Relaxed structures: P6/mmm YCu5(10-10) on I41md NbAs(103)

4 cells of YCu5(10-10) on 3 of NbAs(103), with [1-21-6] along [3-3-1]; the film is strained by +3.7% and −2.5% in the plane and −0.4% along its normal. The learned potential PET-MAD placed the film on the substrate, for up to three pairs of terminations. DFT then relaxed up to 6 Å on each side of the interface, with the rest of the substrate held and the rest of the film rigid, and the same atoms of each slab alone.

The interface (30 As, 60 Cu, 30 Nb and 12 Y atoms), relaxed in r2SCAN+rVV10:
132
Lattice="-5.1803 -7.8209 0 5.1803 -7.8209 0 0 0 38.4" pbc="T T F"
As -0.001 -12.98 6.994
As -1.727 -5.159 6.994
As 1.726 -5.159 6.994
Nb -1.727 -11.079 7.302
Nb 1.727 -11.079 7.302
Nb 0 -3.259 7.302
Nb -0.001 -15.397 7.589
Nb -1.728 -7.576 7.589
Nb 1.726 -7.576 7.589
As -3.453 -9.36 8.021
As 0.001 -9.36 8.021
As 3.454 -9.36 8.021
Nb -3.453 -5.385 9.168
Nb 0 -5.385 9.168
Nb 3.454 -5.385 9.168
As -0.002 -15.084 10.044
Nb -1.727 -9.936 9.967
Nb 1.726 -9.936 9.967
As -1.729 -7.263 10.044
As 1.725 -7.263 10.044
Nb -0.001 -2.115 9.967
As 0 -11.825 10.631
As -1.727 -4.004 10.631
As 1.726 -4.004 10.631
Nb -3.453 -7.737 11.929
Nb 0 -7.737 11.929
Nb 3.454 -7.737 11.929
Nb -1.727 -12.219 12.576
Nb 1.727 -12.219 12.576
As -1.727 -9.601 12.585
As 1.727 -9.601 12.585
Nb 0 -4.398 12.576
As 0 -1.78 12.585
As 0 -14.083 13.232
As -1.727 -6.262 13.232
As 1.727 -6.262 13.232
Nb -3.47 -10.06 14.497
Nb 0.017 -10.06 14.497
Nb 3.454 -10.012 14.492
As -1.726 -11.916 15.145
As 1.803 -11.902 15.172
Nb -3.453 -6.681 15.22
Nb 0 -6.681 15.22
Nb 3.454 -6.699 15.218
As -0.075 -4.081 15.172
As -1.726 -8.523 15.654
As 1.72 -8.554 15.788
As 0.007 -0.733 15.787
Nb 0.077 -12.403 16.991
Nb 1.651 -4.582 16.99
Nb -1.726 -4.565 17.196
Nb -3.316 -9.128 17.52
Nb -0.137 -9.127 17.52
Nb 3.454 -8.952 17.649
As 3.454 -6.361 17.913
As -3.493 -6.49 17.975
As 0.04 -6.49 17.975
As -1.727 -11.124 18.259
As 1.717 -10.708 18.334
As 0.011 -2.888 18.334
Cu -1.726 -6.606 19.76
Cu -1.726 -2.686 20.078
Y 0.67 -12.527 20.175
Cu 3.456 -6.749 20.198
Y 1.063 -4.705 20.174
Cu -1.724 -10.254 20.3
Y -4.398 -8.485 20.281
Y 0.948 -8.485 20.281
Cu -1.724 -4.691 21.451
Cu -1.725 -8.387 21.628
Cu -1.724 -12.426 21.679
Cu 3.455 -8.62 21.681
Cu -3.057 -6.532 22.23
Cu -0.392 -6.533 22.23
Cu -0.442 -14.418 22.299
Cu 2.168 -10.575 22.291
Cu -3.034 -10.438 22.316
Cu -0.414 -10.437 22.316
Cu 2.174 -6.597 22.299
Cu -0.436 -2.753 22.29
Cu 0.804 -12.445 23.018
Cu 0.927 -4.624 23.017
Cu -4.348 -8.537 23.057
Cu 0.901 -8.537 23.057
Cu 0.869 -10.504 24.44
Cu -4.311 -6.577 24.426
Cu 0.863 -6.577 24.426
Y -1.724 -4.644 24.392
Cu 0.863 -2.683 24.44
Y -1.724 -12.455 24.485
Y 3.457 -8.558 24.481
Y -1.724 -8.538 24.451
Cu 0.866 -12.45 25.846
Cu -4.314 -8.54 25.846
Cu 0.866 -8.54 25.846
Cu 0.866 -4.629 25.846
Cu -0.428 -14.404 26.576
Cu -3.019 -10.493 26.575
Cu -0.428 -10.494 26.576
Cu 2.162 -10.493 26.575
Cu -3.019 -6.583 26.575
Cu -0.428 -6.583 26.576
Cu 2.162 -6.583 26.575
Cu -0.428 -2.673 26.576
Cu -1.726 -12.449 27.274
Cu -1.726 -8.539 27.274
Cu 3.454 -8.539 27.274
Cu -1.726 -4.629 27.274
Y 0.864 -12.449 28.72
Cu -1.726 -10.494 28.701
Y -4.316 -8.539 28.72
Y 0.864 -8.539 28.72
Cu -1.726 -6.583 28.701
Cu 3.454 -6.584 28.701
Y 0.864 -4.628 28.72
Cu -1.726 -2.673 28.701
Cu -1.727 -12.45 30.247
Cu -1.727 -8.539 30.247
Cu 3.453 -8.539 30.247
Cu -1.727 -4.629 30.247
Cu -0.364 -14.405 30.723
Cu -3.091 -10.495 30.721
Cu -0.364 -10.495 30.723
Cu 2.089 -10.495 30.721
Cu -3.091 -6.584 30.721
Cu -0.364 -6.584 30.723
Cu 2.089 -6.584 30.721
Cu -0.364 -2.674 30.723
Cu 0.861 -12.45 31.453
Cu -4.319 -8.54 31.453
Cu 0.861 -8.54 31.453
Cu 0.861 -4.629 31.453

The strained slab of P6/mmm YCu5(10-10) alone (60 Cu and 12 Y atoms), relaxed in r2SCAN+rVV10:
72
Lattice="-5.1803 -7.8209 0 5.1803 -7.8209 0 0 0 25.6" pbc="T T F"
Cu -1.727 -10.573 7.175
Cu -1.727 -6.662 7.174
Cu 3.455 -6.662 7.176
Cu -1.726 -2.75 7.175
Y 0.869 -12.529 7.272
Y -4.312 -8.618 7.272
Y 0.87 -8.618 7.272
Y 0.872 -4.708 7.272
Cu -1.719 -12.527 8.576
Cu -1.722 -8.617 8.573
Cu 3.459 -8.617 8.575
Cu -1.719 -4.706 8.573
Cu -0.407 -14.483 9.257
Cu -3.035 -10.573 9.259
Cu -0.407 -10.571 9.256
Cu 2.145 -10.573 9.258
Cu -3.035 -6.661 9.259
Cu -0.407 -6.662 9.256
Cu 2.145 -6.661 9.259
Cu -0.407 -2.751 9.256
Cu 0.867 -12.527 10.019
Cu -4.311 -8.617 10.019
Cu 0.87 -8.617 10.019
Cu 0.868 -4.707 10.019
Y -1.722 -12.528 11.442
Cu 0.868 -10.572 11.418
Y -1.721 -8.618 11.441
Y 3.46 -8.618 11.442
Cu -4.312 -6.662 11.418
Cu 0.867 -6.662 11.418
Y -1.722 -4.708 11.441
Cu 0.868 -2.752 11.418
Cu 0.869 -12.528 12.823
Cu -4.311 -8.617 12.823
Cu 0.869 -8.617 12.823
Cu 0.869 -4.707 12.823
Cu -0.425 -14.482 13.553
Cu -3.016 -10.571 13.552
Cu -0.425 -10.571 13.553
Cu 2.164 -10.571 13.552
Cu -3.016 -6.66 13.552
Cu -0.425 -6.661 13.553
Cu 2.164 -6.661 13.552
Cu -0.425 -2.751 13.553
Cu -1.723 -12.527 14.251
Cu -1.723 -8.617 14.251
Cu 3.457 -8.617 14.251
Cu -1.723 -4.706 14.251
Y 0.867 -12.527 15.697
Cu -1.723 -10.572 15.678
Y -4.314 -8.616 15.697
Y 0.867 -8.616 15.697
Cu -1.723 -6.661 15.678
Cu 3.457 -6.661 15.678
Y 0.867 -4.706 15.697
Cu -1.723 -2.751 15.678
Cu -1.724 -12.527 17.224
Cu -1.724 -8.617 17.224
Cu 3.456 -8.617 17.224
Cu -1.724 -4.707 17.224
Cu -0.361 -14.483 17.7
Cu -3.089 -10.572 17.698
Cu -0.361 -10.572 17.7
Cu 2.092 -10.572 17.698
Cu -3.089 -6.662 17.698
Cu -0.361 -6.662 17.7
Cu 2.092 -6.662 17.698
Cu -0.362 -2.752 17.7
Cu 0.864 -12.528 18.43
Cu -4.316 -8.617 18.43
Cu 0.864 -8.617 18.43
Cu 0.864 -4.707 18.43

The interface (30 As, 60 Cu, 30 Nb and 12 Y atoms), relaxed in r2SCAN+rVV10:
132
Lattice="-5.1803 -7.8209 0 5.1803 -7.8209 0 0 0 38.4" pbc="T T F"
As -0.001 -12.98 7.28
As -1.727 -5.159 7.28
As 1.726 -5.159 7.28
Nb -1.727 -11.079 7.589
Nb 1.727 -11.079 7.589
Nb 0 -3.259 7.589
Nb -0.001 -15.397 7.876
Nb -1.728 -7.576 7.876
Nb 1.726 -7.576 7.876
As -3.453 -9.36 8.308
As 0.001 -9.36 8.308
As 3.454 -9.36 8.308
Nb -3.453 -5.385 9.455
Nb 0 -5.385 9.455
Nb 3.454 -5.385 9.455
As -0.002 -15.084 10.331
Nb -1.727 -9.936 10.254
Nb 1.726 -9.936 10.254
As -1.729 -7.263 10.331
As 1.725 -7.263 10.331
Nb -0.001 -2.115 10.254
As 0 -11.825 10.918
As -1.727 -4.004 10.918
As 1.726 -4.004 10.918
Nb -3.453 -7.737 12.216
Nb 0 -7.737 12.216
Nb 3.454 -7.737 12.216
Nb -1.727 -12.219 12.863
Nb 1.727 -12.219 12.863
As -1.727 -9.601 12.872
As 1.727 -9.601 12.872
Nb 0 -4.398 12.863
As 0 -1.78 12.872
As 0 -14.083 13.519
As -1.727 -6.262 13.519
As 1.727 -6.262 13.519
Nb -3.453 -10.035 14.797
Nb -0.001 -10.033 14.812
Nb 3.454 -10.033 14.812
As -1.71 -11.907 15.438
Nb 0.002 -6.699 15.441
Nb 3.452 -6.699 15.441
As -0.016 -4.086 15.438
As 1.727 -11.904 15.489
Nb -3.453 -6.673 15.496
As 1.727 -8.563 16.102
As -1.744 -8.536 16.079
As 0.018 -0.716 16.079
Nb 1.727 -4.559 17.318
Nb -0.03 -12.341 17.407
Nb -1.697 -4.519 17.407
Nb -0.041 -9.009 17.982
Nb 3.496 -9.009 17.982
Nb -3.453 -8.853 18.018
As 0.104 -6.397 18.034
As 3.35 -6.398 18.035
As -3.452 -6.314 18.225
As -1.888 -10.79 18.545
As 0.162 -2.969 18.546
As 1.727 -10.778 18.654
Cu -0.295 -15.049 19.552
Cu -1.426 -7.229 19.555
Cu -0.218 -11.059 20.016
Cu -1.508 -3.238 20.016
Cu 0.186 -5.124 20.213
Cu 3.269 -5.124 20.213
Cu -1.991 -9.312 20.559
Cu 0.266 -1.491 20.559
Cu 0.495 -13.145 20.697
Cu 0.468 -8.886 20.657
Cu 2.987 -8.885 20.656
Cu -2.221 -5.324 20.695
Cu 1.727 -6.902 20.888
Cu 1.727 -3.388 20.957
Cu -3.452 -7.402 21.082
Cu 1.727 -11.054 21.418
Cu 1.728 -5.216 22.543
Cu -3.453 -9.279 22.606
Y -0.845 -7.217 22.586
Y 4.301 -7.217 22.586
Y -0.931 -11.177 22.71
Cu 1.728 -9.027 22.703
Cu -3.452 -5.337 22.717
Y -0.793 -3.356 22.71
Cu 1.728 -11.11 24.04
Cu -3.452 -7.268 24.066
Cu 1.728 -7.161 24.106
Cu 1.728 -3.327 24.116
Cu 0.433 -13.085 24.783
Cu -2.157 -9.174 24.782
Cu 0.434 -9.175 24.783
Cu 3.023 -9.174 24.782
Cu -2.157 -5.264 24.782
Cu 0.433 -5.264 24.783
Cu 3.023 -5.264 24.782
Cu 0.433 -1.354 24.783
Cu -0.863 -11.131 25.51
Cu -0.863 -7.22 25.51
Cu 4.318 -7.22 25.51
Cu -0.863 -3.31 25.51
Cu -0.863 -13.085 26.911
Y 1.727 -11.127 26.907
Cu -0.863 -9.175 26.911
Y -3.453 -7.216 26.907
Y 1.727 -7.216 26.907
Cu -0.863 -5.264 26.911
Y 1.727 -3.306 26.907
Cu -0.863 -1.354 26.911
Cu -0.864 -11.131 28.308
Cu -0.864 -7.22 28.308
Cu 4.316 -7.22 28.308
Cu -0.864 -3.31 28.308
Cu 0.422 -13.085 29.065
Cu -2.147 -9.175 29.067
Cu 0.422 -9.174 29.065
Cu 3.033 -9.175 29.067
Cu -2.147 -5.264 29.067
Cu 0.422 -5.264 29.065
Cu 3.033 -5.264 29.067
Cu 0.422 -1.353 29.065
Cu 1.729 -11.131 29.765
Cu -3.451 -7.22 29.765
Cu 1.729 -7.22 29.765
Cu 1.729 -3.31 29.765
Y -0.861 -11.131 31.081
Y -0.861 -7.221 31.081
Y 4.319 -7.221 31.081
Y -0.861 -3.31 31.081
Cu -3.462 -9.175 31.159
Cu 1.719 -9.175 31.159
Cu -3.462 -5.265 31.159
Cu 1.719 -5.265 31.159

The strained slab of P6/mmm YCu5(10-10) alone (60 Cu and 12 Y atoms), relaxed in r2SCAN+rVV10:
72
Lattice="-5.1803 -7.8209 0 5.1803 -7.8209 0 0 0 25.6" pbc="T T F"
Cu -0.861 -11.148 7.209
Cu -0.86 -7.237 7.209
Cu 4.32 -7.237 7.209
Cu -0.861 -3.327 7.209
Cu 0.369 -13.103 7.92
Cu -2.088 -9.192 7.92
Cu 0.369 -9.193 7.919
Cu 3.092 -9.192 7.92
Cu -2.088 -5.282 7.92
Cu 0.369 -5.282 7.919
Cu 3.092 -5.282 7.919
Cu 0.369 -1.371 7.92
Cu 1.731 -11.148 8.372
Cu -3.449 -7.237 8.376
Cu 1.731 -7.237 8.373
Cu 1.732 -3.327 8.372
Y -0.857 -11.146 9.927
Cu -3.449 -9.194 9.932
Cu 1.73 -9.193 9.932
Y -0.856 -7.236 9.927
Y 4.322 -7.236 9.927
Cu -3.45 -5.281 9.932
Cu 1.731 -5.282 9.932
Y -0.857 -3.325 9.927
Cu 1.733 -11.148 11.367
Cu -3.447 -7.237 11.366
Cu 1.733 -7.237 11.367
Cu 1.733 -3.327 11.367
Cu 0.438 -13.103 12.053
Cu -2.153 -9.192 12.052
Cu 0.438 -9.193 12.053
Cu 3.028 -9.192 12.052
Cu -2.153 -5.282 12.052
Cu 0.438 -5.282 12.053
Cu 3.028 -5.282 12.052
Cu 0.438 -1.372 12.053
Cu -0.858 -11.149 12.78
Cu -0.858 -7.238 12.78
Cu 4.322 -7.238 12.78
Cu -0.858 -3.328 12.78
Cu -0.859 -13.103 14.181
Y 1.732 -11.145 14.177
Cu -0.859 -9.193 14.181
Y -3.449 -7.234 14.177
Y 1.732 -7.234 14.177
Cu -0.858 -5.282 14.181
Y 1.732 -3.324 14.177
Cu -0.858 -1.372 14.181
Cu -0.86 -11.149 15.578
Cu -0.86 -7.238 15.578
Cu 4.32 -7.238 15.578
Cu -0.86 -3.328 15.578
Cu 0.426 -13.103 16.336
Cu -2.143 -9.193 16.337
Cu 0.426 -9.192 16.336
Cu 3.037 -9.193 16.337
Cu -2.143 -5.283 16.337
Cu 0.426 -5.282 16.336
Cu 3.038 -5.283 16.337
Cu 0.426 -1.372 16.336
Cu 1.733 -11.149 17.035
Cu -3.447 -7.239 17.035
Cu 1.733 -7.239 17.035
Cu 1.733 -3.328 17.035
Y -0.856 -11.149 18.351
Cu -3.457 -9.193 18.429
Cu 1.723 -9.193 18.429
Y -0.856 -7.239 18.351
Y 4.324 -7.239 18.351
Cu -3.457 -5.283 18.429
Cu 1.723 -5.283 18.429
Y -0.856 -3.329 18.351
